Relaxed structures: Cs3Li3As2

In Cs3Li3As2, one Li atom in 12 was replaced by Zn, Cd or Pb. All runs used one cell of 32 atoms, in which the atoms and the lattice relaxed.

Cs3Li3As2 (R-3m), relaxed in PBEsol (GPAW):
{"group": "R-3m", "cell": {"a": 6.415, "c": 22.23}, "sites": [["As", "6c", 0, 0, 0.2415], ["Cs", "3a", 0, 0, 0], ["Cs", "6c", 0, 0, 0.4015], ["Li", "9d", 0, 0.5, 0.5]]}

Zn substituting for Li in Cs3Li3As2 (R-3m), 1 in 12, relaxed in PBEsol (GPAW):
{"group": "C2/m", "cell": {"a": 16.483, "b": 12.998, "c": 10.501, "beta": 109.68}, "sites": [["As", "4i", 0.006, 0.5, 0.243], ["As", "4i", 0.01, 0, 0.2271], ["As", "8j", 0.244, 0.2569, 0.2605], ["Cs", "4h", 0, 0.2706, 0.5], ["Cs", "4i", 0.1436, 0, 0.5909], ["Cs", "4i", 0.159, 0.5, 0.6044], ["Cs", "4i", 0.2499, 0, 0.9906], ["Cs", "8j", 0.0995, 0.253, 0.9023], ["Li", "2b", 0, 0.5, 0], ["Li", "4f", 0.25, 0.25, 0.5], ["Li", "8j", 0.1252, 0.3784, 0.2526], ["Li", "8j", 0.1266, 0.1312, 0.2402], ["Zn", "2a", 0, 0, 0]]}

Cd substituting for Li in Cs3Li3As2 (R-3m), 1 in 12, relaxed in PBEsol (GPAW):
{"group": "C2/m", "cell": {"a": 16.615, "b": 12.942, "c": 10.531, "beta": 109.4}, "sites": [["As", "4i", 0.0063, 0.5, 0.2422], ["As", "4i", 0.0098, 0, 0.2437], ["As", "8j", 0.2415, 0.2538, 0.2592], ["Cd", "2a", 0, 0, 0], ["Cs", "4h", 0, 0.264, 0.5], ["Cs", "4i", 0.1508, 0, 0.5957], ["Cs", "4i", 0.156, 0.5, 0.6023], ["Cs", "4i", 0.2484, 0.5, 0.0054], ["Cs", "8j", 0.1008, 0.253, 0.9006], ["Li", "2b", 0, 0.5, 0], ["Li", "4f", 0.25, 0.25, 0.5], ["Li", "8j", 0.1236, 0.3765, 0.251], ["Li", "8j", 0.1253, 0.1292, 0.2454]]}

Cd substituting for Li in Cs3Li3As2 (R-3m), 1 in 12, relaxed in r2SCAN (VASP):
{"group": "C2/m", "cell": {"a": 16.432, "b": 13.364, "c": 10.706, "beta": 109.58}, "sites": [["As", "4i", 0.0079, 0.5, 0.2371], ["As", "4i", 0.0122, 0, 0.2426], ["As", "8j", 0.2382, 0.2539, 0.2636], ["Cd", "2a", 0, 0, 0], ["Cs", "4h", 0, 0.2624, 0.5], ["Cs", "4i", 0.1518, 0, 0.5969], ["Cs", "4i", 0.1568, 0.5, 0.6028], ["Cs", "4i", 0.2477, 0.5, 0.0051], ["Cs", "8j", 0.0999, 0.2527, 0.9001], ["Li", "2b", 0, 0.5, 0], ["Li", "4f", 0.25, 0.25, 0.5], ["Li", "8j", 0.1237, 0.3777, 0.2519], ["Li", "8j", 0.1245, 0.1293, 0.2469]]}

Pb substituting for Li in Cs3Li3As2 (R-3m), 1 in 12, spin-polarized, relaxed in PBEsol (GPAW):
32
Lattice="6.4662 3.7567 -7.2961 0.0642 -7.4471 -7.2022 -6.6895 3.9649 -7.3924" pbc="T T T"
Li 1.438 0.974 -18.254
Pb 0.317 -1.919 -17.603
As -0.858 0.534 -17.353
Cs -0.211 3.896 -16.25
Cs 3.704 -1.968 -15.965
Cs -3.41 -1.673 -15.979
Cs 0.188 7.272 -14.277
Cs -0.45 0.296 -13.586
As 2.618 -1.293 -12.825
As -0.135 3.883 -12.659
As -3.305 -1.836 -12.458
Li 4.288 -2.352 -11.464
Li 1.432 -2.477 -11.007
Li 2.983 0.307 -11.014
Li -5.013 2.979 -10.994
Li -1.628 -2.699 -10.857
Li -3.368 0.134 -10.947
Li -1.748 3.038 -10.861
Li 1.567 2.973 -10.874
Li 0.168 -5.551 -10.793
As 0.102 -3.566 -9.262
As -3.456 2.02 -9.316
As 3.222 1.932 -9.207
Cs -0.165 0.207 -8.909
Cs 2.948 -1.582 -7.515
Cs -3.127 -1.831 -7.248
Cs 0.192 3.656 -7.045
Cs 0.113 -3.825 -5.734
Cs -3.115 1.871 -5.747
Cs 3.447 1.903 -5.528
As 0.072 -0.011 -5.239
Li -1.545 -0.958 -3.558
